Relaxed point defects in In2SnTe (I-42d)

Each is one defect in a periodic cell, named by the atoms that it adds and removes. Nearby atoms may have rearranged, and its site needn't be the most stable one. Unless it was free, the lattice is the bulk crystal's, which may come from another functional.

One Te vacancy (In24Sn12Te11, charge +2), relaxed in r2SCAN:
47
Lattice="3.3039 -9.9116 -6.6977 3.3039 9.9116 -6.6977 9.9116 -3.3039 6.6977" pbc="T T T"
Sn 6.51 -3.342 -10.141
In 8.488 -2.062 -8.704
In 4.705 2.031 -8.688
In 4.986 -4.874 -8.364
Te 6.63 -6.618 -6.702
Sn 9.883 -3.283 -6.642
Sn 3.3 3.281 -6.642
In 4.839 -8.295 -5.08
In 14.98 -4.915 -5.089
In 11.421 -1.571 -5.084
In 4.86 4.978 -5.07
In 8.365 -4.976 -5.006
In 4.54 -1.91 -4.716
In 8.664 1.924 -4.685
Te 6.641 -9.901 -3.4
Sn 3.377 -6.588 -3.43
Te 13.143 -3.295 -3.438
Te 13.213 3.286 -3.355
Sn 9.91 -6.604 -3.342
Te 6.594 -3.353 -3.282
Sn 9.937 -0.072 -3.266
Sn 3.281 0.078 -3.277
Te 6.587 3.373 -3.294
Sn 9.9 6.587 -3.347
In 11.576 -11.702 -1.731
In 8.279 -8.149 -1.666
In 11.549 -5.064 -1.681
In 1.632 -1.548 -1.673
In 4.915 -5.119 -1.616
In 8.223 -1.539 -1.624
In 5.01 1.521 -1.632
In 11.581 1.529 -1.639
In 8.266 5.126 -1.612
Sn 13.216 -6.626 -0.064
Te 9.933 -9.929 -0.037
Sn 6.642 -6.598 -0.015
Te 3.319 -3.285 -0.01
Te 9.915 -3.309 -0.002
Sn 6.641 0.019 0.036
Te 9.911 3.308 -0.011
In 11.673 -8.26 1.637
In 8.145 -4.942 1.687
In 5.127 -1.66 1.665
In 11.649 -1.679 1.682
In 8.147 1.686 1.689
Te 9.914 0.014 3.335
Sn 9.907 -3.291 6.649

One Te vacancy (In24Sn12Te11, charge -2), relaxed in r2SCAN:
47
Lattice="3.3039 -9.9116 -6.6977 3.3039 9.9116 -6.6977 9.9116 -3.3039 6.6977" pbc="T T T"
Sn 6.657 -3.297 -10.101
Sn 6.539 3.28 -10.004
In 7.666 -1.2 -8.394
In 4.981 -4.703 -8.338
In 5.511 1.156 -8.333
Sn 9.581 -2.957 -6.85
Sn 3.568 2.991 -6.854
Sn 3.357 -9.908 -6.675
Te 6.682 -6.503 -6.668
Te 6.624 6.543 -6.697
Sn 3.643 -2.943 -6.545
Sn 9.607 2.912 -6.516
In 14.951 -5.027 -5.09
In 11.449 -1.609 -5.137
In 5.447 -1.025 -5.092
In 7.812 0.999 -5.071
In 4.796 4.831 -5.059
In 4.847 -8.137 -5.043
In 8.468 -4.766 -4.958
Te 6.577 -9.866 -3.393
Te 13.21 -3.298 -3.436
Sn 3.337 -0.071 -3.398
Sn 9.889 -0.051 -3.387
Te 13.196 3.29 -3.359
Sn 9.915 -6.541 -3.28
Te 6.566 -3.291 -3.257
Te 6.588 3.252 -3.345
Sn 9.84 6.633 -3.314
In 11.633 -11.711 -1.705
In 1.68 -1.556 -1.667
In 11.665 1.364 -1.718
In 4.875 1.534 -1.666
In 8.039 5.222 -1.667
In 8.184 -8.09 -1.634
In 4.998 -5.226 -1.629
In 11.671 -5.081 -1.61
In 8.331 -1.61 -1.618
Te 9.848 3.295 -0.103
Te 10.044 -9.817 -0.042
Sn 6.619 0.013 -0.047
Te 9.827 -3.45 0.12
In 5.073 -1.624 1.644
In 11.898 -8.084 1.669
In 7.871 -5.139 1.734
In 11.732 -1.674 1.657
In 8.077 1.693 1.677
Te 9.943 0.059 3.334

One Te vacancy (In24Sn12Te11, charge -3, atomic moments summing to 0.5 μB), relaxed in r2SCAN:
47
Lattice="3.3039 -9.9116 -6.6977 3.3039 9.9116 -6.6977 9.9116 -3.3039 6.6977" pbc="T T T"
Sn 6.641 -3.286 -10.052
Te 9.843 0.01 -10.052
Sn 6.564 3.291 -9.983
In 4.925 -4.714 -8.335
In 7.553 -1.226 -8.236
In 5.566 1.225 -8.237
Sn 9.579 -2.964 -6.827
Sn 3.56 3.018 -6.824
Te 6.663 -6.524 -6.688
Te 6.633 6.545 -6.673
Sn 3.564 -3.01 -6.508
Sn 9.694 2.97 -6.503
In 5.548 -1.151 -5.241
In 7.719 1.115 -5.249
In 14.963 -5.01 -5.064
In 11.395 -1.609 -5.07
In 4.847 -8.153 -5.027
In 8.452 -4.787 -4.966
In 4.785 4.859 -5.026
Sn 3.43 -0.152 -3.477
Sn 9.806 0.083 -3.469
Te 13.225 -3.269 -3.403
Sn 9.922 -6.55 -3.297
Te 6.579 -3.301 -3.255
Te 6.589 3.29 -3.326
Te 13.211 3.288 -3.326
Sn 9.859 6.6 -3.323
In 11.614 -11.723 -1.699
In 8.183 -8.096 -1.663
In 1.727 -1.528 -1.684
In 8.337 -1.546 -1.67
In 11.644 1.329 -1.726
In 4.876 1.512 -1.699
In 8.038 5.229 -1.653
In 5.042 -5.22 -1.614
In 11.687 -5.096 -1.632
Te 9.864 3.302 -0.083
Te 9.989 -9.864 -0.038
Sn 0.062 0 0.015
Sn 6.608 0.008 -0.042
Te 9.87 -3.389 0.069
In 11.829 -8.149 1.671
In 7.97 -5.098 1.697
In 11.768 -1.709 1.671
In 5.075 -1.622 1.677
In 8.085 1.688 1.664
Te 9.935 0.02 3.314

One Sn vacancy (In24Sn11Te12, charge +4), relaxed in r2SCAN:
47
Lattice="3.3039 -9.9116 -6.6977 3.3039 9.9116 -6.6977 9.9116 -3.3039 6.6977" pbc="T T T"
Sn 6.823 -3.385 -9.968
Sn 6.437 3.345 -9.922
In 4.987 -4.748 -8.294
In 8.268 -1.67 -8.302
In 4.9 1.644 -8.313
Te 6.649 -6.583 -6.723
Sn 9.851 -3.279 -6.679
Sn 3.323 -3.206 -6.7
Te 6.606 0.012 -6.653
Te 13.245 -0.008 -6.667
Sn 9.928 3.274 -6.696
Te 6.599 6.548 -6.665
In 4.815 4.822 -5.057
In 8.343 -4.887 -4.964
In 11.408 -1.658 -5.049
In 4.802 -1.593 -4.982
In 8.41 1.651 -5.013
In 5.226 -7.802 -4.571
In 14.609 -5.482 -4.599
Sn 9.838 6.415 -3.457
Sn 9.875 -6.572 -3.362
Te 13.165 -3.333 -3.374
Sn 9.915 -0.015 -3.375
Sn 3.332 0.219 -3.376
Te 13.221 3.209 -3.399
Te 6.621 3.29 -3.364
Te 6.677 -9.946 -3.344
Te 6.545 -3.265 -3.325
In 11.089 -11.262 -2.21
In 2.086 -1.923 -2.123
In 8.308 -8.129 -1.655
In 4.992 -5.101 -1.658
In 11.506 -5.095 -1.661
In 8.271 -1.53 -1.707
In 11.581 1.442 -1.698
In 8.144 5.114 -1.653
In 5.061 1.522 -1.614
Te 9.911 3.306 -0.131
Te 9.904 -3.295 -0.014
Sn 13.18 -0.067 -0.015
Sn 6.692 -0.01 0.009
In 11.782 -8.258 1.581
In 8.22 -4.995 1.593
In 5.124 -1.669 1.599
In 11.563 -1.613 1.649
In 8.105 1.772 1.622
Te 9.921 0.158 3.33

One Sn vacancy (In24Sn11Te12, charge -4), relaxed in r2SCAN:
47
Lattice="3.3039 -9.9116 -6.6977 3.3039 9.9116 -6.6977 9.9116 -3.3039 6.6977" pbc="T T T"
Sn 6.512 -3.039 -10.278
Te 9.901 0.005 -10.048
In 4.969 -4.68 -8.543
In 4.956 1.852 -8.45
In 8.264 -1.843 -8.429
Te 6.528 -6.561 -6.808
Sn 9.912 -3.337 -6.703
Te 13.226 -0.134 -6.702
Te 6.553 -0.022 -6.691
Sn 3.358 3.358 -6.693
In 4.486 -8.761 -5.62
In 15.364 -4.393 -5.533
In 8.351 -5.028 -5.077
In 11.392 -1.658 -4.991
In 4.665 -1.622 -4.963
In 8.37 1.646 -5.049
In 4.857 5.1 -5.029
Sn 3.421 -6.843 -3.592
Te 6.564 -3.318 -3.371
Sn 9.907 -6.642 -3.349
Te 13.17 -3.284 -3.331
Sn 9.855 -0.008 -3.325
Te 6.59 3.325 -3.349
Sn 3.079 -0.109 -3.156
In 4.883 -5.214 -1.765
In 8.284 -8.236 -1.652
In 11.532 -5.056 -1.666
In 4.877 1.51 -1.704
In 11.573 1.528 -1.703
In 8.341 5.104 -1.693
In 8.181 -1.506 -1.628
In 12.159 -12.056 -1.134
In 1.238 -1.281 -1.122
Sn 13.171 -6.65 -0.011
Sn 6.624 -6.617 -0.036
Te 3.447 -3.269 0.028
Te 9.885 -3.271 0.037
Te 10.02 3.368 -0.004
Sn 6.555 0.053 0.058
In 8.221 1.706 1.626
In 11.649 -8.364 1.697
In 8.055 -4.971 1.745
In 11.772 -1.603 1.741
In 5.217 -1.68 1.871
Te 9.922 -6.611 3.322
Te 9.905 0.034 3.318
Sn 6.887 -3.204 3.595

One Sn vacancy (In24Sn11Te12, charge +2), relaxed in r2SCAN:
47
Lattice="3.3039 -9.9116 -6.6977 3.3039 9.9116 -6.6977 9.9116 -3.3039 6.6977" pbc="T T T"
Sn 6.8 -3.392 -10.085
Sn 6.414 3.351 -9.889
In 4.939 -4.675 -8.394
In 8.231 -1.754 -8.318
In 4.852 1.571 -8.345
Te 6.632 -6.52 -6.751
Sn 9.924 -3.284 -6.692
Sn 3.312 -3.179 -6.706
Sn 9.893 3.306 -6.675
Te 6.527 6.653 -6.697
Te 6.515 -0.078 -6.592
Te 13.237 0.032 -6.638
In 8.443 1.522 -5.064
In 4.95 4.798 -5.06
In 8.345 -4.859 -4.984
In 11.576 -1.809 -4.984
In 4.585 -1.61 -4.769
In 5.217 -7.752 -4.586
Te 13.489 -3.485 -3.596
Sn 9.823 6.421 -3.461
Sn 9.915 -6.54 -3.393
Sn 9.955 -0.159 -3.417
Te 6.648 3.148 -3.366
Te 6.666 -9.912 -3.342
Te 6.532 -3.274 -3.298
Te 13.222 3.28 -3.31
Sn 2.929 -0.035 -3.021
In 11.075 -11.272 -2.16
In 11.654 -5.034 -1.805
In 11.573 1.403 -1.78
In 8.308 -8.065 -1.662
In 8.295 -1.556 -1.66
In 4.909 1.436 -1.669
In 8.172 5.009 -1.663
In 4.921 -5.047 -1.615
In 1.083 -1.431 -1.204
Te 10.004 3.28 -0.154
Te 9.98 -3.313 -0.024
Sn 13.205 -0.056 -0.019
Sn 6.67 0.029 -0.03
In 12.261 4.689 1.147
In 8.255 -5.003 1.617
In 5.12 -1.661 1.578
In 8.145 1.793 1.581
In 11.761 -8.168 1.656
In 11.699 -1.665 1.732
Te 9.897 0.145 3.317

One Sn vacancy (In24Sn11Te12, charge -2), loosely relaxed in r2SCAN:
47
Lattice="3.3039 -9.9116 -6.6977 3.3039 9.9116 -6.6977 9.9116 -3.3039 6.6977" pbc="T T T"
Sn 6.464 -3.015 -10.287
Te 9.936 -0.065 -9.984
In 4.948 -4.729 -8.548
In 8.213 -1.882 -8.391
In 4.937 1.817 -8.394
Te 6.522 -6.59 -6.77
Sn 9.887 -3.338 -6.666
Te 13.328 -0.224 -6.722
Te 6.547 -0.036 -6.672
Sn 9.925 3.25 -6.736
Sn 3.324 3.404 -6.715
In 4.685 -8.862 -5.377
In 15.145 -4.284 -5.361
In 4.806 5.156 -5.077
In 8.359 -5.049 -5.046
In 4.748 -1.719 -4.976
In 11.391 -1.617 -5.016
In 8.332 1.658 -5.039
Sn 3.357 -6.873 -3.572
Te 6.563 3.391 -3.398
Sn 9.914 -6.656 -3.319
Te 6.606 -3.333 -3.333
Te 13.102 -3.256 -3.279
Sn 9.874 0.043 -3.341
Sn 3.333 0.082 -3.329
Sn 9.95 6.54 -3.292
In 4.898 -5.225 -1.802
In 4.986 1.607 -1.659
In 11.59 1.599 -1.736
In 8.338 -8.277 -1.626
In 11.505 -5.07 -1.621
In 8.24 -1.49 -1.63
In 8.258 5.046 -1.635
In 1.537 -0.737 -1.282
Te 3.287 -3.159 -0.099
Sn 13.182 -6.664 -0.014
Te 10.007 3.369 0.018
Te 9.882 -3.279 0.072
Sn 6.62 0.066 0.057
In 11.659 -8.348 1.681
In 8.113 -5.064 1.735
In 5.137 -1.663 1.735
In 11.729 -1.549 1.688
In 8.246 1.666 1.718
Te 10.024 -6.501 3.429
Te 9.882 -0.115 3.451
In 8.634 -2.573 5.303

One Sn vacancy (In24Sn11Te12, charge -3, atomic moments summing to 0.6 μB), relaxed in r2SCAN:
47
Lattice="3.3039 -9.9116 -6.6977 3.3039 9.9116 -6.6977 9.9116 -3.3039 6.6977" pbc="T T T"
Sn 6.529 -3.042 -10.267
Te 9.892 0.01 -10.052
In 4.962 -4.679 -8.552
In 8.268 -1.839 -8.413
In 4.953 1.824 -8.441
Te 6.526 -6.541 -6.796
Sn 9.919 -3.339 -6.695
Te 13.238 -0.136 -6.697
Te 6.544 -0.034 -6.679
Sn 3.345 3.346 -6.696
In 4.523 -8.741 -5.628
In 15.361 -4.436 -5.554
In 8.345 -5.013 -5.067
In 8.357 1.641 -5.051
In 11.409 -1.673 -4.987
In 4.658 -1.648 -4.959
In 4.845 5.075 -5.031
Sn 3.392 -6.844 -3.587
Te 6.561 -3.313 -3.36
Te 6.588 3.33 -3.355
Sn 9.9 -6.632 -3.349
Te 13.201 -3.304 -3.346
Sn 9.854 -0.015 -3.341
Sn 3.106 -0.063 -3.17
In 4.891 -5.217 -1.779
In 8.284 -8.232 -1.657
In 11.525 -5.05 -1.671
In 4.887 1.539 -1.677
In 11.563 1.512 -1.712
In 8.336 5.089 -1.679
In 8.195 -1.512 -1.63
In 12.097 -12.063 -1.168
In 1.335 -1.24 -1.133
Sn 6.62 -6.624 -0.028
Sn 13.165 -6.646 -0.023
Te 3.423 -3.271 0.039
Te 9.884 -3.277 0.044
Sn 6.582 0.065 0.048
Te 10.023 3.355 -0.003
In 8.22 1.715 1.645
In 11.647 -8.343 1.686
In 11.743 -1.598 1.732
In 8.062 -4.984 1.753
In 5.208 -1.642 1.846
Te 9.891 0.023 3.342
Te 9.939 -6.598 3.37
Sn 6.849 -3.215 3.572

One Sn vacancy (In24Sn11Te12, charge +1, atomic moments summing to 0.6 μB), relaxed in r2SCAN:
47
Lattice="3.3039 -9.9116 -6.6977 3.3039 9.9116 -6.6977 9.9116 -3.3039 6.6977" pbc="T T T"
Sn 6.673 -3.319 -10.208
Te 9.966 -0.052 -10.041
Sn 6.408 3.309 -9.919
In 4.972 -4.672 -8.41
In 8.204 -1.859 -8.372
In 4.855 1.586 -8.3
Te 6.638 -6.548 -6.75
Sn 9.93 -3.311 -6.709
Sn 3.32 -3.206 -6.709
Te 13.215 -0.009 -6.663
Sn 3.317 3.285 -6.691
Sn 9.89 3.287 -6.709
Te 6.557 -0.099 -6.623
In 15.505 -4.825 -5.498
In 8.446 1.528 -5.063
In 8.367 -4.88 -4.979
In 11.52 -1.803 -4.968
In 4.958 4.871 -5.041
In 4.626 -1.596 -4.821
In 5.224 -7.799 -4.594
Te 13.381 -3.449 -3.488
Sn 9.93 -6.552 -3.368
Sn 9.944 -0.131 -3.386
Te 6.657 3.174 -3.371
Sn 9.822 6.387 -3.446
Te 6.533 -3.29 -3.309
Te 13.245 3.258 -3.346
Sn 2.98 -0.07 -3.062
In 11.133 -11.356 -2.127
In 11.588 1.425 -1.757
In 8.303 -8.099 -1.684
In 11.609 -5.019 -1.732
In 8.272 -1.554 -1.657
In 4.922 1.427 -1.701
In 4.9 -5.072 -1.635
In 8.218 4.953 -1.616
In 1.06 -1.388 -1.259
Te 10.068 3.301 -0.084
Te 9.946 -3.299 0.014
Te 3.255 -3.242 -0.032
Sn 6.67 0.041 -0.016
In 11.75 -8.209 1.627
In 8.233 -5.042 1.618
In 5.139 -1.675 1.586
In 8.165 1.799 1.584
In 11.736 -1.656 1.741
Te 9.899 0.118 3.328

One Sn vacancy (In24Sn11Te12, charge -1, atomic moments summing to 0.5 μB), relaxed in r2SCAN:
47
Lattice="3.3039 -9.9116 -6.6977 3.3039 9.9116 -6.6977 9.9116 -3.3039 6.6977" pbc="T T T"
Sn 6.523 -3.037 -10.276
Te 9.932 -0.06 -10.012
In 4.907 -4.729 -8.583
In 8.212 -1.831 -8.375
In 4.929 1.806 -8.404
Te 6.53 -6.569 -6.817
Sn 9.877 -3.329 -6.679
Te 13.274 -0.151 -6.671
Te 6.533 -0.022 -6.675
In 4.739 -8.775 -5.423
In 15.092 -4.419 -5.378
In 8.35 -5.05 -5.066
In 8.332 1.661 -5.051
In 4.815 5.114 -5.102
In 4.734 -1.717 -4.98
In 11.365 -1.627 -5.001
Sn 3.353 -6.87 -3.571
Te 6.612 -3.327 -3.357
Te 6.565 3.387 -3.417
Sn 9.913 -6.646 -3.345
Te 13.12 -3.269 -3.315
Sn 9.86 0.047 -3.342
Sn 3.296 0.079 -3.337
Sn 9.993 6.528 -3.289
In 4.963 -5.239 -1.826
In 11.59 1.593 -1.75
In 8.31 -8.243 -1.668
In 4.986 1.596 -1.688
In 8.248 5.059 -1.651
In 11.506 -5.067 -1.649
In 8.239 -1.503 -1.638
In 11.666 -12.361 -1.159
In 1.72 -0.845 -1.146
Te 3.363 -3.218 -0.056
Sn 6.642 -6.652 -0.017
Sn 13.184 -6.647 -0.038
Sn 6.621 0.063 0.031
Sn 13.216 0.081 -0.028
Te 9.975 3.341 -0.005
Te 9.898 -3.279 0.051
In 11.684 -8.303 1.697
In 8.178 -5.062 1.737
In 5.185 -1.65 1.75
In 11.694 -1.542 1.693
In 8.229 1.638 1.724
Te 10.056 -6.5 3.474
Te 9.851 -0.127 3.47

One In vacancy (In23Sn12Te12, charge -3), relaxed in r2SCAN:
47
Lattice="3.3039 -9.9116 -6.6977 3.3039 9.9116 -6.6977 9.9116 -3.3039 6.6977" pbc="T T T"
Sn 6.556 -3.235 -10.09
Te 9.781 0.033 -10.123
In 5.057 1.895 -8.521
In 4.99 -4.808 -8.367
In 8.302 -1.793 -8.422
Te 6.508 -6.656 -6.707
Sn 9.885 -3.326 -6.69
Te 6.595 -0.014 -6.711
Te 13.176 -0.035 -6.719
Sn 3.372 3.301 -6.741
Sn 3.663 -9.354 -6.207
In 8.329 -5.052 -5.111
In 15.115 -4.738 -5.122
In 8.404 1.644 -5.058
In 4.778 -1.652 -5.02
In 11.408 -1.665 -5.019
In 4.817 5.035 -5.049
Sn 3.574 -7.098 -3.81
Te 6.581 -3.346 -3.381
Te 6.597 3.324 -3.367
Sn 9.853 -6.647 -3.345
Te 13.162 -3.305 -3.317
Sn 3.253 -0.051 -3.269
Sn 9.886 -0.01 -3.332
In 4.77 -5.273 -1.882
In 8.163 -8.245 -1.726
In 11.538 -5.142 -1.661
In 8.192 -1.526 -1.666
In 11.583 1.524 -1.683
In 4.897 1.583 -1.658
In 8.273 5.103 -1.675
In 11.712 -11.836 -1.495
In 1.508 -1.366 -1.402
Sn 6.557 -6.59 -0.098
Sn 13.171 -6.675 0.041
Te 3.377 -3.301 -0.004
Te 9.9 -3.298 0.008
Sn 6.555 0.023 0.018
Te 9.96 3.345 0.006
In 8.074 -4.996 1.661
In 11.759 -1.645 1.69
In 8.142 1.666 1.669
In 11.742 -8.417 1.8
In 5.067 -1.608 1.8
Te 9.913 -0.002 3.334
Te 9.915 -6.568 3.368
Sn 6.686 -3.279 3.404

One In vacancy (In23Sn12Te12, charge -2, atomic moments summing to 0.6 μB), loosely relaxed in r2SCAN:
47
Lattice="3.3039 -9.9116 -6.6977 3.3039 9.9116 -6.6977 9.9116 -3.3039 6.6977" pbc="T T T"
Sn 6.555 -3.227 -10.097
Te 9.781 0.011 -10.125
In 4.985 1.792 -8.46
In 5.009 -4.842 -8.402
In 8.308 -1.811 -8.422
Te 6.494 -6.672 -6.711
Sn 9.887 -3.337 -6.689
Te 13.149 -0.051 -6.721
Te 6.58 -0.042 -6.707
Sn 3.358 3.332 -6.731
Sn 3.669 -9.297 -6.129
In 8.322 -5.065 -5.133
In 15.105 -4.703 -5.085
In 8.354 1.644 -5.05
In 4.828 5.049 -5.052
In 4.755 -1.686 -5.008
In 11.369 -1.659 -5.005
Sn 3.37 -7.067 -3.78
Sn 9.839 -6.659 -3.366
Te 6.586 -3.353 -3.39
Te 6.599 3.354 -3.367
Te 13.114 -3.32 -3.309
Sn 3.287 0.005 -3.292
Sn 9.862 0.011 -3.329
In 4.893 -5.354 -1.939
In 8.17 -8.265 -1.75
In 11.494 -5.155 -1.667
In 8.194 -1.529 -1.654
In 11.577 1.539 -1.695
In 4.928 1.602 -1.652
In 8.291 5.112 -1.667
In 11.735 -11.818 -1.475
In 1.647 -1.311 -1.362
Sn 6.592 -6.646 -0.066
Sn 13.197 -6.667 -0.02
Te 3.404 -3.348 -0.035
Te 9.898 -3.306 0.009
Sn 6.572 0.032 0.021
Te 9.989 3.369 0.012
In 11.681 -8.354 1.679
In 8.091 -4.998 1.678
In 11.74 -1.63 1.673
In 8.165 1.682 1.661
In 5.089 -1.615 1.79
Te 9.908 0.001 3.333
Te 9.96 -6.547 3.418
Sn 6.712 -3.277 3.419

One interstitial Te atom (In24Sn12Te13, charge -2), relaxed in r2SCAN:
49
Lattice="3.3039 -9.9116 -6.6977 3.3039 9.9116 -6.6977 9.9116 -3.3039 6.6977" pbc="T T T"
Sn 6.62 -0.129 -13.267
Sn 6.568 -3.442 -9.859
In 8.314 -1.804 -8.395
In 4.961 1.832 -8.341
In 5.064 -4.77 -7.857
Sn 10.016 -3.3 -6.736
Te 6.66 0.014 -6.706
Te 6.602 6.553 -6.693
Te 6.795 -6.519 -6.375
Sn 3.417 -3.134 -6.405
In 4.873 -8.296 -5.009
In 11.458 -1.617 -5.03
In 8.42 1.66 -5.023
In 4.773 4.943 -4.992
In 15.038 -5.089 -4.89
In 8.666 -4.86 -4.799
In 4.99 -1.476 -4.808
Sn 3.024 0.052 -3.564
Sn 10.139 -6.832 -3.472
Sn 3.339 -6.635 -3.356
Te 13.273 -3.307 -3.352
Te 6.624 3.373 -3.378
Te 6.677 -9.914 -3.347
Te 6.684 -3.285 -3.299
Sn 9.944 0.03 -3.326
Te 13.202 3.319 -3.32
In 4.346 1.967 -2.04
In 8.418 5.293 -1.875
In 11.883 -5.419 -1.829
In 8.333 -8.098 -1.712
In 4.993 -5.111 -1.69
In 1.676 -1.526 -1.634
In 8.268 -1.371 -1.584
In 11.587 1.524 -1.624
In 11.744 -11.663 -1.544
Sn 6.007 0.147 -0.777
Te 9.92 -3.793 -0.525
Te 9.92 3.425 -0.132
Te 9.981 -9.873 0.037
Sn 6.65 -6.616 -0.005
Sn 13.171 -0.061 0.069
In 7.621 1.834 0.837
In 11.373 -1.92 1.247
Te 8.837 -0.737 1.182
In 5.214 -1.475 1.423
In 8.222 -4.924 1.579
In 11.728 -8.221 1.735
Sn 6.836 -3.037 3.17
Te 10.436 -0.125 4.035

One interstitial Te atom (In24Sn12Te13, charge -1, atomic moments summing to 0.6 μB), relaxed in r2SCAN:
49
Lattice="3.3039 -9.9116 -6.6977 3.3039 9.9116 -6.6977 9.9116 -3.3039 6.6977" pbc="T T T"
Sn 6.621 -0.159 -13.226
Sn 6.59 -3.433 -9.908
In 8.28 -1.796 -8.377
In 4.977 1.83 -8.374
In 5.081 -4.865 -8.03
Sn 9.967 -3.292 -6.72
Te 6.634 0.018 -6.715
Sn 3.31 3.322 -6.695
Sn 3.42 -3.244 -6.553
Te 6.799 -6.599 -6.483
In 4.861 -8.272 -5.034
In 11.433 -1.611 -5.033
In 8.412 1.653 -5.034
In 4.815 4.993 -5.035
In 15.007 -5.086 -4.871
In 8.541 -4.853 -4.858
In 4.934 -1.57 -4.919
Sn 3.079 0.007 -3.577
Sn 10.031 -6.724 -3.441
Sn 3.342 -6.609 -3.376
Te 13.251 -3.287 -3.361
Te 6.642 3.391 -3.415
Te 6.634 -9.911 -3.347
Te 6.662 -3.263 -3.313
Sn 9.942 0.04 -3.326
In 4.57 1.804 -2.063
In 8.351 5.308 -1.854
In 11.818 -5.339 -1.833
In 8.307 -8.118 -1.713
In 4.999 -5.099 -1.699
In 1.655 -1.496 -1.657
In 11.58 1.566 -1.655
In 8.381 -1.473 -1.57
In 11.607 -11.796 -1.454
Sn 6.218 0.072 -0.587
Te 9.952 -3.678 -0.368
Te 9.932 3.483 -0.16
Te 9.951 -9.876 0.031
Sn 6.643 -6.618 -0.015
Te 3.319 -3.311 -0.027
In 7.665 2.002 0.919
In 11.49 -1.776 1.313
Te 8.877 -0.515 1.373
In 5.151 -1.485 1.51
In 8.173 -4.932 1.612
In 11.726 -8.22 1.704
Sn 6.761 -3.079 3.198
Te 9.91 -6.575 3.343
Te 10.49 -0.463 4.112

One interstitial Sn atom (In24Sn13Te12, charge +2), relaxed in r2SCAN:
49
Lattice="3.3039 -9.9116 -6.6977 3.3039 9.9116 -6.6977 9.9116 -3.3039 6.6977" pbc="T T T"
Sn 6.61 0.008 -13.382
Sn 6.609 -3.259 -10.015
Sn 6.564 3.257 -10.038
In 4.99 -4.82 -8.371
In 8.28 -1.758 -8.362
In 4.915 1.728 -8.383
Te 6.599 -6.651 -6.721
Sn 9.909 -3.292 -6.69
Te 6.633 0.03 -6.687
Te 13.208 -0.04 -6.69
Sn 3.321 3.346 -6.707
Sn 9.927 3.294 -6.687
Te 6.625 6.594 -6.687
In 8.353 -4.97 -5.09
In 4.828 -1.658 -5.116
In 4.821 -8.267 -5.002
In 15.003 -4.967 -5.023
In 11.421 -1.672 -4.991
In 8.378 1.703 -4.973
In 4.806 5.037 -5.003
In 11.266 -8.119 -4.847
Te 6.614 -9.921 -3.369
Te 6.473 -3.421 -3.446
Te 13.195 -3.333 -3.362
Te 6.588 3.363 -3.352
Sn 9.903 0.01 -3.318
Sn 9.936 6.576 -3.322
Sn 9.727 -6.496 -3.212
Sn 3.491 -0.111 -3.229
In 8.038 -1.642 -1.872
In 11.795 1.66 -1.903
In 11.577 -11.714 -1.675
In 11.578 -5.083 -1.676
In 5.063 1.57 -1.652
In 8.25 5.095 -1.659
In 8.21 -8.219 -1.62
In 4.895 -5.176 -1.637
In 1.677 -1.508 -1.618
Sn 13.203 -6.64 -0.034
Te 9.946 -3.238 -0.013
Sn 9.928 0.011 -0.012
Te 9.919 3.252 -0.015
Sn 6.64 -0.023 0.055
In 11.729 -8.321 1.627
In 8.119 -4.893 1.616
In 5.091 -1.71 1.721
In 11.909 -1.736 1.841
Te 10.035 -6.486 3.193
Te 9.929 0.016 3.359

One interstitial Sn atom (In24Sn13Te12, charge -2), relaxed in r2SCAN:
49
Lattice="3.3039 -9.9116 -6.6977 3.3039 9.9116 -6.6977 9.9116 -3.3039 6.6977" pbc="T T T"
Sn 6.481 -3.535 -10.321
In 8.245 -1.866 -8.989
In 4.654 1.784 -8.856
In 4.921 -4.798 -8.366
Te 7.063 0.563 -8.076
Sn 3.352 -3.104 -6.767
Te 6.593 -6.58 -6.724
Sn 16.482 -3.263 -6.686
Te 6.624 6.576 -6.678
Sn 9.413 -2.746 -6.567
Sn 3.544 2.977 -6.598
Sn 9.782 3.087 -6.525
Sn 7.414 -0.69 -5.582
In 14.944 -4.973 -5.087
In 11.325 -1.328 -5.076
In 4.961 4.792 -5.069
In 4.778 -8.192 -5.03
In 8.33 -4.851 -5.01
In 4.924 -1.676 -4.937
In 8.388 1.694 -4.476
Te 6.773 -9.904 -3.653
Te 12.953 -3.372 -3.64
Sn 3.16 -6.45 -3.51
Sn 9.844 -6.607 -3.408
Sn 3.275 -0.114 -3.293
Te 13.175 3.293 -3.305
Sn 9.726 6.476 -3.219
Te 6.504 -3.473 -3.117
Te 6.601 3.484 -3.059
Sn 10.171 0.16 -3.009
In 11.518 -11.752 -1.759
In 8.16 -8.121 -1.697
In 11.475 -5.07 -1.723
In 8.351 -1.573 -1.729
In 4.928 1.501 -1.692
In 1.6 -1.553 -1.599
In 4.845 -5.326 -1.548
In 11.91 1.456 -1.32
In 8.051 5.31 -1.148
Te 9.962 -9.827 -0.087
Sn 6.692 -0.003 -0.11
Te 9.972 3.251 -0.058
Te 9.857 -3.368 0.071
In 11.677 -8.019 1.533
In 5.298 -1.707 1.589
In 8.137 1.677 1.623
In 7.968 -5.011 1.729
In 11.672 -1.759 1.749
Te 9.889 -0.003 3.328
